Relaxed surfaces of As2Se3 (P21/c)

Miller indices refer to the conventional cell with roughly a = 4.3 Å, b = 9.9 Å, c = 12.8 Å, beta = 109.1°. A slab's termination, or an adsorbate's site, needn't be the most stable one. Unless it was free, the lattice is the bulk crystal's, which may come from another functional.

A (010) slab (16 As and 24 Se atoms), relaxed in r2SCAN+rVV10:
40
Lattice="4.1081 0 0 -0.1153 11.9922 0 0 0 31.5141" pbc="T T F"
Se 2.091 10.142 6.615
Se 2.174 4.842 6.805
As 3.575 11.857 7.473
Se 0.177 7.464 7.646
As 3.683 3.143 7.669
Se 2.278 1.458 8.719
As 1.588 9.14 8.728
As 1.587 5.896 8.862
Se 0.046 10.823 9.543
Se 0.112 4.162 9.768
Se 3.895 7.862 11.616
Se 3.943 1.168 11.924
As 2.417 6.122 12.471
As 2.399 2.854 12.719
Se 1.712 10.552 12.74
Se 3.822 4.556 13.738
As 0.291 8.846 13.755
As 0.417 0.13 13.995
Se 1.836 7.156 14.543
Se 1.896 1.87 14.858
Se 2.096 10.122 16.656
Se 2.157 4.837 16.971
As 3.576 11.862 17.519
As 3.702 3.146 17.759
Se 0.171 7.436 17.776
Se 2.281 1.44 18.774
As 1.594 9.138 18.795
As 1.576 5.871 19.043
Se 0.049 10.825 19.59
Se 0.098 4.13 19.898
Se 3.881 7.83 21.746
Se 3.947 1.169 21.971
As 2.406 6.096 22.652
As 2.405 2.852 22.786
Se 1.715 10.534 22.795
As 0.309 8.849 23.845
Se 3.816 4.529 23.869
As 0.418 0.135 24.041
Se 1.819 7.15 24.71
Se 1.902 1.85 24.899

A (010) slab (24 As and 36 Se atoms), relaxed in r2SCAN+rVV10 with the first 22 atoms held:
60
Lattice="4.1081 0 0 -0.1153 11.9922 0 0 0 41.1421" pbc="T T F"
Se 1.932 1.86 14.936
Se 2.06 10.132 16.578
Se 2.116 4.816 16.864
As 3.542 11.863 17.412
As 3.665 3.142 17.63
Se 0.141 7.438 17.685
Se 2.253 1.442 18.643
As 1.553 9.138 18.699
As 1.546 5.866 18.917
Se 0.005 10.812 19.464
Se 0.064 4.136 19.75
Se 3.929 7.856 21.392
Se 3.988 1.18 21.678
As 2.447 6.126 22.226
As 2.439 2.854 22.444
Se 1.74 10.551 22.499
Se 3.851 4.555 23.457
As 0.328 8.85 23.513
As 0.451 0.13 23.731
Se 1.877 7.176 24.278
Se 1.932 1.86 24.564
Se 2.06 10.132 26.206
Se 2.092 10.167 6.619
Se 2.179 4.863 6.813
As 3.573 11.884 7.477
Se 0.182 7.488 7.65
As 3.688 3.167 7.681
Se 2.283 1.482 8.732
As 1.591 9.167 8.733
As 1.592 5.921 8.869
Se 0.049 10.852 9.545
Se 0.119 4.187 9.779
Se 3.929 7.865 11.584
Se 3.968 1.197 11.957
As 2.453 6.128 12.452
Se 1.74 10.574 12.719
As 2.419 2.861 12.789
Se 3.857 4.581 13.747
As 0.316 8.862 13.722
As 0.453 0.131 14.007
Se 1.866 7.182 14.513
Se 2.127 4.81 26.629
As 3.54 11.861 27.135
As 3.677 3.131 27.421
Se 0.136 7.411 27.395
Se 2.253 1.419 28.423
As 1.573 9.131 28.353
As 1.54 5.864 28.69
Se 0.024 10.795 29.185
Se 0.064 4.127 29.558
Se 3.874 7.805 31.363
Se 3.944 1.141 31.597
As 2.401 6.071 32.274
As 2.401 2.826 32.409
Se 1.71 10.511 32.41
Se 3.81 4.504 33.492
As 0.305 8.826 33.461
As 0.42 0.108 33.665
Se 1.814 7.129 34.33
Se 1.9 1.825 34.524
